Relaxed structures from a DFT study of an adlayer of Al(CH3) on Mo(110)

They can include metastable forms and reference structures, such as a clean host or a free molecule. Learned potentials proposed many of the starting structures, and made any amorphous part.

A slab (Al8C8H24Mo64), relaxed in rev-vdW-DF2 with the first 32 atoms held:
104
Lattice="10.9074 0 0 -3.6358 10.2836 0 0 0 25" pbc="T T F"
Mo 0 0 6
Mo 2.727 0 6
Mo 5.454 0 6
Mo 8.181 0 6
Mo -0.909 2.571 6
Mo 1.818 2.571 6
Mo 4.545 2.571 6
Mo 7.272 2.571 6
Mo -1.818 5.142 6
Mo 0.909 5.142 6
Mo 3.636 5.142 6
Mo 6.363 5.142 6
Mo -2.727 7.713 6
Mo 0 7.713 6
Mo 2.727 7.713 6
Mo 5.454 7.713 6
Mo 0.909 1.285 8.226
Mo 3.636 1.285 8.226
Mo 6.363 1.285 8.226
Mo 9.089 1.285 8.226
Mo 0 3.856 8.226
Mo 2.727 3.856 8.226
Mo 5.454 3.856 8.226
Mo 8.181 3.856 8.226
Mo -0.909 6.427 8.226
Mo 1.818 6.427 8.226
Mo 4.545 6.427 8.226
Mo 7.272 6.427 8.226
Mo -1.818 8.998 8.226
Mo 0.909 8.998 8.226
Mo 3.636 8.998 8.226
Mo 6.363 8.998 8.226
Mo -0.001 0.013 10.441
Mo 4.535 2.549 10.431
Mo 1.801 2.571 10.421
Mo 0.904 5.146 10.423
Mo 3.635 5.133 10.445
Mo 0.021 7.73 10.426
Mo 4.558 10.275 10.436
Mo 2.723 0.002 10.472
Mo -0.913 2.594 10.464
Mo 7.27 2.562 10.472
Mo 6.361 5.143 10.493
Mo 9.075 5.148 10.463
Mo -2.73 7.732 10.452
Mo 2.739 7.691 10.467
Mo 5.452 7.7 10.463
Mo 1.831 10.281 10.475
Mo 2.675 3.785 12.544
Mo -0.881 6.512 12.537
Mo 3.66 1.265 12.628
Mo 6.346 1.292 12.637
Mo 0.917 1.355 12.632
Mo 5.401 3.781 12.623
Mo 1.812 6.37 12.646
Mo -1.802 9.008 12.633
Mo 0.904 8.996 12.634
Mo 6.371 9.002 12.649
Mo 9.1 1.302 12.666
Mo 0.009 3.939 12.66
Mo 7.299 6.453 12.749
Mo 3.66 8.995 12.682
Mo 8.165 3.86 12.773
Mo 4.541 6.378 12.773
Al 3.431 4.979 14.75
Al -1.702 5.467 14.75
Al -3.438 10.129 14.738
Al 7.996 0.174 14.787
Al 9.919 2.59 14.781
Al 6.424 4.816 14.79
Al 5.621 7.726 14.83
Al 2.569 7.876 14.761
C 2.994 4.525 16.62
C -1.413 6.06 16.614
H -1.281 7.152 16.599
C 1.959 7.854 16.64
H -2.008 9.195 16.602
C -2.681 10.068 16.564
C 7.587 0.546 16.689
H 1.561 0.685 16.745
H 7.031 1.497 16.72
C -0.67 2.779 16.732
C 6.368 4.268 16.699
H 3.153 3.447 16.785
H 5.602 3.489 16.83
H 1.931 4.744 16.797
H 1.294 6.999 16.816
C 5.679 7.708 16.823
H 1.375 8.773 16.817
H 0.26 3.343 16.9
H 7.34 3.824 16.961
H -0.507 5.614 17.049
H 3.315 10.053 17.133
H -0.556 1.802 17.218
H 9.42 3.313 17.237
H 4.988 6.962 17.24
H 6.699 7.453 17.152
H 8.479 0.664 17.32
H 8.649 5.822 17.276
H 5.421 8.685 17.255
H 3.585 5.08 17.362
H 6.161 5.08 17.408
H 2.777 7.814 17.374
H -3.417 9.964 17.372

A slab (Al8C8H24Mo64), relaxed in rev-vdW-DF2 with the first 32 atoms held:
104
Lattice="10.9074 0 0 -3.6358 10.2836 0 0 0 25" pbc="T T F"
Mo 0 0 6
Mo 2.727 0 6
Mo 5.454 0 6
Mo 8.181 0 6
Mo -0.909 2.571 6
Mo 1.818 2.571 6
Mo 4.545 2.571 6
Mo 7.272 2.571 6
Mo -1.818 5.142 6
Mo 0.909 5.142 6
Mo 3.636 5.142 6
Mo 6.363 5.142 6
Mo -2.727 7.713 6
Mo 0 7.713 6
Mo 2.727 7.713 6
Mo 5.454 7.713 6
Mo 0.909 1.285 8.226
Mo 3.636 1.285 8.226
Mo 6.363 1.285 8.226
Mo 9.089 1.285 8.226
Mo 0 3.856 8.226
Mo 2.727 3.856 8.226
Mo 5.454 3.856 8.226
Mo 8.181 3.856 8.226
Mo -0.909 6.427 8.226
Mo 1.818 6.427 8.226
Mo 4.545 6.427 8.226
Mo 7.272 6.427 8.226
Mo -1.818 8.998 8.226
Mo 0.909 8.998 8.226
Mo 3.636 8.998 8.226
Mo 6.363 8.998 8.226
Mo 5.462 0.013 10.442
Mo 10.899 0.001 10.44
Mo -0.9 2.568 10.448
Mo 3.631 5.14 10.434
Mo 0.003 7.724 10.44
Mo 2.726 7.716 10.419
Mo 5.454 7.698 10.445
Mo 4.543 10.267 10.441
Mo 2.718 0.015 10.462
Mo 1.808 2.587 10.46
Mo 4.54 2.576 10.47
Mo 7.274 2.56 10.459
Mo -1.813 5.129 10.473
Mo 6.371 5.127 10.468
Mo 0.906 5.155 10.459
Mo -2.727 7.712 10.474
Mo 3.639 1.29 12.642
Mo 6.347 1.288 12.624
Mo 9.083 1.269 12.646
Mo 2.735 3.921 12.644
Mo 4.517 6.363 12.579
Mo 1.848 6.514 12.623
Mo 3.616 8.929 12.626
Mo 0.93 9.067 12.581
Mo 0.892 1.273 12.682
Mo 8.164 3.833 12.677
Mo -0.006 3.862 12.723
Mo 5.478 3.85 12.651
Mo 7.256 6.392 12.695
Mo -0.877 6.461 12.709
Mo -1.794 9.017 12.666
Mo 6.342 8.955 12.68
Al 8.042 0.109 14.739
Al 5.527 7.567 14.742
Al 2.029 2.369 14.754
Al 9.892 2.526 14.815
Al 0.993 5.202 14.773
Al 8.83 5.422 14.798
Al -0.157 7.952 14.753
Al -3.408 10.05 14.793
C 7.394 0.109 16.606
H 3.423 1.4 16.635
C 2.781 2.296 16.582
C 5.117 7.062 16.608
C 0.1 8.495 16.634
C 1.361 5.418 16.711
C 8.417 5.553 16.728
H 5.095 5.964 16.686
H -0.111 9.57 16.734
H 3.014 9.594 16.739
C -3.205 9.693 16.735
H 6.886 1.072 16.787
C 9.825 2.568 16.805
H 3.423 3.173 16.755
H 2.27 6.03 16.826
H 8.05 6.569 16.937
H 4.127 7.447 16.894
H 1.142 8.322 16.94
H -2.771 8.689 16.855
H 7.613 4.85 16.994
H 8.788 2.731 17.133
H 1.106 0.124 17.226
H 10.171 1.626 17.248
H -0.467 3.381 17.216
H 1.547 4.452 17.196
H 0.545 5.918 17.248
H 5.853 7.443 17.331
H -0.554 7.952 17.331
H 6.74 9.702 17.267
H 2.036 2.237 17.388
H -1.632 5.358 17.385
H 4.543 10.271 17.365

A slab (Al8C8H24Mo64), relaxed in rev-vdW-DF2 with the first 32 atoms held:
104
Lattice="10.9074 0 0 -3.6358 10.2836 0 0 0 25" pbc="T T F"
Mo 0 0 6
Mo 2.727 0 6
Mo 5.454 0 6
Mo 8.181 0 6
Mo -0.909 2.571 6
Mo 1.818 2.571 6
Mo 4.545 2.571 6
Mo 7.272 2.571 6
Mo -1.818 5.142 6
Mo 0.909 5.142 6
Mo 3.636 5.142 6
Mo 6.363 5.142 6
Mo -2.727 7.713 6
Mo 0 7.713 6
Mo 2.727 7.713 6
Mo 5.454 7.713 6
Mo 0.909 1.285 8.226
Mo 3.636 1.285 8.226
Mo 6.363 1.285 8.226
Mo 9.089 1.285 8.226
Mo 0 3.856 8.226
Mo 2.727 3.856 8.226
Mo 5.454 3.856 8.226
Mo 8.181 3.856 8.226
Mo -0.909 6.427 8.226
Mo 1.818 6.427 8.226
Mo 4.545 6.427 8.226
Mo 7.272 6.427 8.226
Mo -1.818 8.998 8.226
Mo 0.909 8.998 8.226
Mo 3.636 8.998 8.226
Mo 6.363 8.998 8.226
Mo 8.191 0.013 10.435
Mo 1.82 2.566 10.434
Mo 4.553 2.586 10.437
Mo 7.263 2.561 10.433
Mo 0.903 5.139 10.444
Mo 9.077 5.124 10.414
Mo 3.625 5.161 10.444
Mo 5.449 7.712 10.433
Mo 8.181 7.706 10.443
Mo -3.614 10.279 10.443
Mo 5.457 0.006 10.475
Mo -0.893 2.557 10.464
Mo 6.344 5.151 10.463
Mo 0.007 7.722 10.471
Mo 2.717 7.719 10.494
Mo -0.901 10.277 10.495
Mo 6.369 1.3 12.626
Mo 9.087 1.301 12.626
Mo 3.698 1.352 12.631
Mo -0.044 3.834 12.642
Mo 8.145 3.805 12.564
Mo 2.727 3.888 12.607
Mo 5.467 3.861 12.63
Mo -0.944 6.374 12.61
Mo 7.27 6.375 12.638
Mo 6.391 9.007 12.604
Mo 3.68 9.084 12.621
Mo 0.957 1.29 12.716
Mo 1.788 6.395 12.748
Mo 4.536 6.478 12.715
Mo -1.842 8.953 12.745
Mo 0.922 9.021 12.768
Al 9.054 5.086 14.699
Al 2.826 0.09 14.777
Al 10.69 0.085 14.766
Al 1.579 2.893 14.767
Al 3.775 4.985 14.771
Al -0.146 7.481 14.799
Al 5.868 7.578 14.765
Al 2.787 7.848 14.772
H 7.597 4.058 16.521
C 8.635 4.428 16.514
C 10.151 0.422 16.642
C 6.479 7.355 16.638
C 3.112 0.373 16.723
H 9.635 1.395 16.668
C 1.206 3.369 16.653
H 0.863 4.417 16.667
C 4.258 4.651 16.662
C 2.998 8.358 16.679
H 4.273 3.565 16.847
H 9.291 3.579 16.751
H 6.888 6.343 16.753
C -0.261 7.321 16.78
H 5.264 5.037 16.87
H 7.286 8.068 16.864
H 3.978 8.819 16.861
H 2.235 9.113 16.921
H 4.164 0.145 16.957
H 2.923 1.411 17.026
H 5.804 9.949 16.999
H 0.413 2.746 17.085
H 0.101 6.334 17.11
H -1.31 7.416 17.102
H 2.082 3.305 17.31
H 8.751 5.178 17.309
H 0.324 8.084 17.307
H -1.163 10.004 17.334
H 0.084 0.46 17.35
H 3.563 5.112 17.38
H 2.879 7.51 17.37
H 5.688 7.483 17.391

A slab (Al8C8H24Mo64), relaxed in rev-vdW-DF2 with the first 32 atoms held:
104
Lattice="10.9074 0 0 -3.6358 10.2836 0 0 0 25" pbc="T T F"
Mo 0 0 6
Mo 2.727 0 6
Mo 5.454 0 6
Mo 8.181 0 6
Mo -0.909 2.571 6
Mo 1.818 2.571 6
Mo 4.545 2.571 6
Mo 7.272 2.571 6
Mo -1.818 5.142 6
Mo 0.909 5.142 6
Mo 3.636 5.142 6
Mo 6.363 5.142 6
Mo -2.727 7.713 6
Mo 0 7.713 6
Mo 2.727 7.713 6
Mo 5.454 7.713 6
Mo 0.909 1.285 8.226
Mo 3.636 1.285 8.226
Mo 6.363 1.285 8.226
Mo 9.089 1.285 8.226
Mo 0 3.856 8.226
Mo 2.727 3.856 8.226
Mo 5.454 3.856 8.226
Mo 8.181 3.856 8.226
Mo -0.909 6.427 8.226
Mo 1.818 6.427 8.226
Mo 4.545 6.427 8.226
Mo 7.272 6.427 8.226
Mo -1.818 8.998 8.226
Mo 0.909 8.998 8.226
Mo 3.636 8.998 8.226
Mo 6.363 8.998 8.226
Mo 1.817 2.584 10.446
Mo 4.546 2.57 10.407
Mo 7.272 2.553 10.439
Mo 3.626 5.146 10.419
Mo 6.361 5.132 10.447
Mo -3.615 10.275 10.447
Mo 2.73 0.01 10.454
Mo 5.462 0.01 10.455
Mo -0.908 2.566 10.476
Mo 9.074 5.137 10.46
Mo 0.896 5.158 10.456
Mo -0.006 7.729 10.453
Mo 2.725 7.717 10.476
Mo 5.46 7.697 10.463
Mo 8.182 7.707 10.46
Mo 4.555 10.276 10.474
Mo 5.421 3.789 12.548
Mo 6.391 1.26 12.621
Mo 9.075 1.297 12.637
Mo 3.671 1.362 12.61
Mo 2.737 3.926 12.568
Mo 1.824 6.445 12.633
Mo 4.522 6.365 12.633
Mo 0.941 1.306 12.702
Mo 8.149 3.803 12.652
Mo -0.013 3.857 12.69
Mo -0.926 6.434 12.691
Mo 7.242 6.382 12.74
Mo -1.8 9.013 12.696
Mo 3.627 8.985 12.664
Mo 6.385 8.994 12.691
Mo 0.929 9.053 12.66
Al 1.629 2.793 14.748
Al 2.867 0.043 14.77
Al 10.671 0.199 14.796
Al -1.537 4.915 14.781
Al 6.32 4.932 14.756
Al 0.299 7.49 14.763
Al -2.685 7.696 14.832
Al 5.253 7.839 14.757
H 1.813 6.57 16.544
H 9.194 1.193 16.571
C 1.98 3.388 16.597
C 5.894 4.446 16.62
H 1.962 4.487 16.622
C 1.04 7.354 16.59
C 4.666 7.783 16.643
C 3.136 0.228 16.73
C 10.121 0.6 16.656
H 4.801 4.384 16.732
C -1.477 4.513 16.72
H 6.32 3.455 16.845
H 4.089 6.868 16.841
C -2.663 7.728 16.83
H 4.001 8.645 16.812
H 4.034 0.841 16.906
H 2.973 3.054 16.932
H 9.334 3.426 16.86
H 1.542 8.29 16.874
H -0.508 4.825 17.139
H 2.288 0.711 17.234
H -0.054 1.198 17.216
H 7.483 7.053 17.243
H -1.688 7.401 17.214
H -2.851 8.737 17.221
H -0.343 9.533 17.202
H 6.247 9.988 17.245
H 1.233 3.021 17.316
H 8.636 5.002 17.297
H 6.271 5.161 17.365
H 0.327 7.081 17.38
H 5.487 7.838 17.37

A slab (Al10C10H30Mo64), relaxed in rev-vdW-DF2 with the first 32 atoms held:
114
Lattice="10.9074 0 0 -3.6358 10.2836 0 0 0 25" pbc="T T F"
Mo 0 0 6
Mo 2.727 0 6
Mo 5.454 0 6
Mo 8.181 0 6
Mo -0.909 2.571 6
Mo 1.818 2.571 6
Mo 4.545 2.571 6
Mo 7.272 2.571 6
Mo -1.818 5.142 6
Mo 0.909 5.142 6
Mo 3.636 5.142 6
Mo 6.363 5.142 6
Mo -2.727 7.713 6
Mo 0 7.713 6
Mo 2.727 7.713 6
Mo 5.454 7.713 6
Mo 0.909 1.285 8.226
Mo 3.636 1.285 8.226
Mo 6.363 1.285 8.226
Mo 9.089 1.285 8.226
Mo 0 3.856 8.226
Mo 2.727 3.856 8.226
Mo 5.454 3.856 8.226
Mo 8.181 3.856 8.226
Mo -0.909 6.427 8.226
Mo 1.818 6.427 8.226
Mo 4.545 6.427 8.226
Mo 7.272 6.427 8.226
Mo -1.818 8.998 8.226
Mo 0.909 8.998 8.226
Mo 3.636 8.998 8.226
Mo 6.363 8.998 8.226
Mo 8.186 0.015 10.438
Mo 1.831 2.562 10.443
Mo 9.088 5.134 10.398
Mo 5.446 7.715 10.418
Mo 8.178 7.701 10.444
Mo -3.618 10.279 10.439
Mo 5.445 0.008 10.459
Mo -0.889 2.563 10.465
Mo 4.546 2.589 10.453
Mo 7.255 2.564 10.453
Mo 0.912 5.129 10.465
Mo 3.637 5.147 10.466
Mo 6.352 5.153 10.459
Mo 0.007 7.723 10.468
Mo 2.718 7.719 10.474
Mo -0.918 10.265 10.463
Mo 3.638 1.282 12.644
Mo -0.006 3.844 12.644
Mo 8.184 3.856 12.598
Mo -0.931 6.386 12.606
Mo 7.266 6.423 12.605
Mo 6.384 8.993 12.605
Mo 3.689 9.101 12.592
Mo 0.909 1.258 12.687
Mo 6.352 1.29 12.668
Mo 9.082 1.284 12.668
Mo 2.741 3.864 12.676
Mo 5.49 3.915 12.743
Mo 1.803 6.416 12.742
Mo 4.53 6.468 12.686
Mo -1.835 8.934 12.737
Mo 0.918 9.002 12.733
Al 8.95 5.171 14.723
Al 5.778 7.586 14.744
Al 2.726 7.982 14.74
Al 2.833 0.04 14.802
Al 10.723 0.017 14.782
Al 4.574 2.424 14.794
Al 7.604 2.521 14.753
Al 1.525 2.774 14.772
Al 3.538 5.201 14.82
Al -0.072 7.42 14.797
H 4.075 9.344 16.447
C 3.108 8.828 16.492
C 0.938 3.222 16.605
C 6.207 7.217 16.634
H 2.334 9.596 16.649
C 7.872 2.068 16.655
H -0.101 2.887 16.719
H 0.953 4.314 16.718
C 8.691 5.115 16.687
C 10.527 0.012 16.757
C 4.754 2.505 16.774
C 3.334 5.416 16.792
H 6.136 6.138 16.821
C 0.124 7.255 16.772
H 7.242 7.52 16.832
C -0.807 10.257 16.79
H 7.536 1.044 16.857
H 8.945 2.123 16.88
H 7.703 4.703 16.922
H 2.454 6.032 17.017
H 0.357 6.21 17.022
H 5.845 10.135 17.047
H 5.306 1.625 17.131
H 5.299 3.405 17.092
H 8.744 6.11 17.135
H -0.045 0.948 17.215
H 2.397 0.883 17.224
H -1.463 4.484 17.177
H 0.904 7.896 17.196
H -1.393 9.409 17.159
H 7.48 9.488 17.202
H 0.218 10.149 17.171
H 3.776 2.508 17.269
H 7.353 2.738 17.348
H 3.187 4.452 17.288
H 4.201 5.902 17.25
H -0.811 7.505 17.286
H 5.558 7.742 17.347
H 1.527 2.792 17.427
H 3.117 8.144 17.35

A slab (Al10C10H30Mo64), relaxed in rev-vdW-DF2 with the first 32 atoms held:
114
Lattice="10.9074 0 0 -3.6358 10.2836 0 0 0 25" pbc="T T F"
Mo 0 0 6
Mo 2.727 0 6
Mo 5.454 0 6
Mo 8.181 0 6
Mo -0.909 2.571 6
Mo 1.818 2.571 6
Mo 4.545 2.571 6
Mo 7.272 2.571 6
Mo -1.818 5.142 6
Mo 0.909 5.142 6
Mo 3.636 5.142 6
Mo 6.363 5.142 6
Mo -2.727 7.713 6
Mo 0 7.713 6
Mo 2.727 7.713 6
Mo 5.454 7.713 6
Mo 0.909 1.285 8.226
Mo 3.636 1.285 8.226
Mo 6.363 1.285 8.226
Mo 9.089 1.285 8.226
Mo 0 3.856 8.226
Mo 2.727 3.856 8.226
Mo 5.454 3.856 8.226
Mo 8.181 3.856 8.226
Mo -0.909 6.427 8.226
Mo 1.818 6.427 8.226
Mo 4.545 6.427 8.226
Mo 7.272 6.427 8.226
Mo -1.818 8.998 8.226
Mo 0.909 8.998 8.226
Mo 3.636 8.998 8.226
Mo 6.363 8.998 8.226
Mo 7.264 2.572 10.442
Mo -1.813 5.138 10.409
Mo 3.64 5.135 10.443
Mo 6.368 5.15 10.445
Mo -0.004 7.719 10.443
Mo 5.449 7.716 10.409
Mo 8.175 7.705 10.445
Mo -3.628 10.282 10.442
Mo 5.439 0.011 10.456
Mo 8.166 0.008 10.468
Mo -0.895 2.563 10.468
Mo 1.833 2.561 10.456
Mo 4.553 2.583 10.463
Mo 0.921 5.132 10.469
Mo 2.715 7.723 10.469
Mo -0.918 10.272 10.463
Mo 8.197 3.86 12.611
Mo -0.908 6.41 12.611
Mo 4.544 6.445 12.611
Mo 7.272 6.427 12.607
Mo 6.346 8.995 12.611
Mo 0.908 1.254 12.695
Mo 3.636 1.285 12.68
Mo 6.364 1.317 12.695
Mo 9.089 1.286 12.687
Mo -0.007 3.861 12.657
Mo 2.758 3.869 12.694
Mo 5.504 3.926 12.718
Mo 1.818 6.427 12.69
Mo -1.869 8.928 12.717
Mo 0.878 8.986 12.694
Mo 3.643 8.994 12.656
Al 8.948 5.241 14.723
Al 5.596 7.615 14.724
Al 2.73 0.014 14.809
Al 10.64 0.051 14.787
Al 7.536 2.523 14.787
Al 4.54 2.556 14.809
Al 1.502 2.799 14.772
Al 3.519 5.368 14.786
Al 0.119 7.486 14.786
Al 2.133 10.056 14.772
H -0.245 2.985 16.584
C 0.807 3.294 16.552
H 0.823 4.388 16.626
H 2.826 8.466 16.618
C 2.829 9.56 16.551
H 3.877 9.882 16.588
C 10.375 0.153 16.75
C 8.618 5.468 16.656
C 5.928 7.393 16.656
C 7.797 2.426 16.751
C 4.575 2.615 16.802
C 3.348 5.573 16.752
C 0.296 7.277 16.75
C -0.945 10.229 16.801
H 7.655 5.025 16.929
H 5.98 6.326 16.898
H 8.568 6.536 16.894
H 6.89 7.839 16.927
H 8.837 2.662 17.009
H 0.617 6.256 16.994
H 3.024 6.592 16.999
H 5.699 10.197 17.006
H -0.311 1.146 17.149
H -1.503 9.351 17.147
H 2.204 0.836 17.219
H 7.569 1.436 17.155
H 5.062 1.724 17.217
H 3.56 2.675 17.216
H 5.129 3.494 17.154
H 2.625 4.877 17.185
H 1.024 7.97 17.182
H 0.068 10.166 17.217
H 7.163 3.146 17.28
H -1.511 5.011 17.281
H 4.303 5.405 17.26
H -0.656 7.447 17.264
H 5.149 7.851 17.281
H 7.375 9.723 17.284
H 1.316 2.88 17.434
H 2.312 9.964 17.434

A slab (Al10C10H30Mo64), relaxed in rev-vdW-DF2 with the first 32 atoms held:
114
Lattice="10.9074 0 0 -3.6358 10.2836 0 0 0 25" pbc="T T F"
Mo 0 0 6
Mo 2.727 0 6
Mo 5.454 0 6
Mo 8.181 0 6
Mo -0.909 2.571 6
Mo 1.818 2.571 6
Mo 4.545 2.571 6
Mo 7.272 2.571 6
Mo -1.818 5.142 6
Mo 0.909 5.142 6
Mo 3.636 5.142 6
Mo 6.363 5.142 6
Mo -2.727 7.713 6
Mo 0 7.713 6
Mo 2.727 7.713 6
Mo 5.454 7.713 6
Mo 0.909 1.285 8.226
Mo 3.636 1.285 8.226
Mo 6.363 1.285 8.226
Mo 9.089 1.285 8.226
Mo 0 3.856 8.226
Mo 2.727 3.856 8.226
Mo 5.454 3.856 8.226
Mo 8.181 3.856 8.226
Mo -0.909 6.427 8.226
Mo 1.818 6.427 8.226
Mo 4.545 6.427 8.226
Mo 7.272 6.427 8.226
Mo -1.818 8.998 8.226
Mo 0.909 8.998 8.226
Mo 3.636 8.998 8.226
Mo 6.363 8.998 8.226
Mo 8.186 0.014 10.438
Mo 1.831 2.562 10.443
Mo 9.087 5.134 10.398
Mo 5.446 7.715 10.418
Mo 8.178 7.7 10.445
Mo -3.618 10.279 10.439
Mo 5.445 0.008 10.459
Mo -0.889 2.562 10.466
Mo 4.545 2.589 10.453
Mo 7.255 2.564 10.452
Mo 0.911 5.129 10.465
Mo 3.636 5.147 10.467
Mo 6.351 5.153 10.459
Mo 0.007 7.724 10.467
Mo 2.717 7.719 10.474
Mo -0.918 10.265 10.463
Mo 3.639 1.284 12.644
Mo -0.006 3.843 12.644
Mo 8.184 3.855 12.597
Mo -0.932 6.385 12.606
Mo 7.266 6.423 12.606
Mo 6.383 8.992 12.606
Mo 3.688 9.1 12.593
Mo 0.91 1.257 12.688
Mo 6.351 1.289 12.668
Mo 9.084 1.282 12.667
Mo 2.74 3.864 12.677
Mo 5.49 3.917 12.741
Mo 1.801 6.417 12.742
Mo 4.528 6.467 12.686
Mo -1.833 8.936 12.738
Mo 0.918 9.002 12.734
Al 8.95 5.166 14.724
Al 5.774 7.582 14.744
Al 2.719 7.989 14.744
Al 2.838 0.043 14.803
Al 10.734 0.006 14.782
Al 4.573 2.433 14.793
Al 7.607 2.517 14.75
Al 1.522 2.774 14.774
Al 3.525 5.206 14.82
Al -0.083 7.427 14.796
C 3.092 8.816 16.507
H 4.074 9.304 16.488
C 7.89 2.038 16.643
C 0.937 3.219 16.609
C 6.197 7.191 16.632
H -0.087 2.848 16.741
H 0.914 4.311 16.709
C 8.686 5.089 16.687
H 2.336 9.604 16.654
C 2.854 0.008 16.793
H 7.548 1.014 16.833
C 4.778 2.537 16.769
C 3.301 5.431 16.789
H 6.106 6.112 16.811
C 0.086 7.272 16.775
H 7.238 7.473 16.831
C 6.917 10.264 16.759
H 8.967 2.079 16.853
H 7.693 4.684 16.915
H 2.391 6.006 16.998
H 0.314 6.23 17.039
H 5.332 1.66 17.13
H 5.33 3.439 17.069
H 5.872 10.111 17.058
H -0.003 0.906 17.228
H 2.432 0.927 17.216
H -1.475 4.443 17.169
H 4.141 5.963 17.248
H 8.749 6.077 17.15
H 0.858 7.918 17.206
H 7.502 9.442 17.186
H -1.366 9.454 17.184
H 0.247 10.187 17.163
H 3.807 2.549 17.276
H 3.196 4.467 17.295
H -0.86 7.527 17.268
H 7.389 2.703 17.354
H 1.552 2.821 17.428
H 5.56 7.723 17.35
H 3.063 8.126 17.36

A slab (Al10C10H30Mo64), relaxed in rev-vdW-DF2 with the first 32 atoms held:
114
Lattice="10.9074 0 0 -3.6358 10.2836 0 0 0 25" pbc="T T F"
Mo 0 0 6
Mo 2.727 0 6
Mo 5.454 0 6
Mo 8.181 0 6
Mo -0.909 2.571 6
Mo 1.818 2.571 6
Mo 4.545 2.571 6
Mo 7.272 2.571 6
Mo -1.818 5.142 6
Mo 0.909 5.142 6
Mo 3.636 5.142 6
Mo 6.363 5.142 6
Mo -2.727 7.713 6
Mo 0 7.713 6
Mo 2.727 7.713 6
Mo 5.454 7.713 6
Mo 0.909 1.285 8.226
Mo 3.636 1.285 8.226
Mo 6.363 1.285 8.226
Mo 9.089 1.285 8.226
Mo 0 3.856 8.226
Mo 2.727 3.856 8.226
Mo 5.454 3.856 8.226
Mo 8.181 3.856 8.226
Mo -0.909 6.427 8.226
Mo 1.818 6.427 8.226
Mo 4.545 6.427 8.226
Mo 7.272 6.427 8.226
Mo -1.818 8.998 8.226
Mo 0.909 8.998 8.226
Mo 3.636 8.998 8.226
Mo 6.363 8.998 8.226
Mo 0.006 0.001 10.44
Mo 7.261 2.574 10.443
Mo -1.812 5.138 10.409
Mo 3.642 5.133 10.443
Mo 6.368 5.15 10.446
Mo -0.001 7.718 10.44
Mo 5.449 7.717 10.409
Mo 8.176 7.707 10.439
Mo 5.439 0.009 10.459
Mo 8.164 0.011 10.469
Mo -0.898 2.566 10.468
Mo 1.832 2.56 10.459
Mo 4.553 2.582 10.469
Mo 0.925 5.129 10.469
Mo 2.718 7.722 10.468
Mo -0.918 10.271 10.461
Mo 8.197 3.872 12.613
Mo -0.9 6.412 12.598
Mo 4.554 6.448 12.613
Mo 7.269 6.424 12.607
Mo 6.345 9.001 12.598
Mo 0.904 1.255 12.693
Mo 3.627 1.273 12.685
Mo 6.361 1.314 12.709
Mo 9.075 1.299 12.678
Mo -0.005 3.865 12.668
Mo 2.755 3.864 12.709
Mo 5.493 3.912 12.727
Mo 1.836 6.418 12.678
Mo -1.877 8.914 12.697
Mo 0.882 8.983 12.693
Mo 3.646 8.996 12.668
Al 8.951 5.276 14.721
Al 5.627 7.627 14.721
Al 10.587 0.094 14.767
Al 4.515 2.53 14.827
Al 7.479 2.59 14.787
Al 1.489 2.785 14.791
Al 3.584 5.344 14.787
Al 0.196 7.442 14.767
Al 2.129 10.045 14.791
Al -0.927 10.259 14.795
C 0.883 3.162 16.636
H -0.209 3.287 16.574
H 3.169 8.613 16.575
C 2.686 9.6 16.636
C 10.091 0.313 16.668
C 8.722 5.62 16.654
C 0.567 7.048 16.668
C 6.027 7.526 16.654
C 4.423 2.399 16.819
C 7.636 2.686 16.762
C 3.622 5.525 16.762
H 0.505 5.963 16.817
C -1.128 9.976 16.76
H 5.452 10.178 16.815
H 10.053 1.371 16.937
H -2.072 6.693 16.854
H 1.579 7.362 16.936
H 7.002 7.988 16.853
H 7.069 0.021 17.013
H 1.296 4.103 17.012
H 7.72 5.326 16.978
H 6.082 6.482 16.978
H -1.753 9.093 16.958
H 8.666 2.914 17.064
H 7.002 3.494 17.146
H 4.594 5.193 17.147
H 3.497 6.572 17.064
H 2.033 0.556 17.241
H 4.831 1.442 17.169
H 3.384 2.47 17.169
H -0.155 9.815 17.242
H 7.332 1.767 17.274
H 4.99 3.198 17.306
H 2.855 4.935 17.274
H -1.459 5.082 17.279
H 5.279 8.033 17.278
H 1.085 2.376 17.375
H -0.132 7.521 17.368
H 1.877 9.527 17.375
H 7.133 10.093 17.367
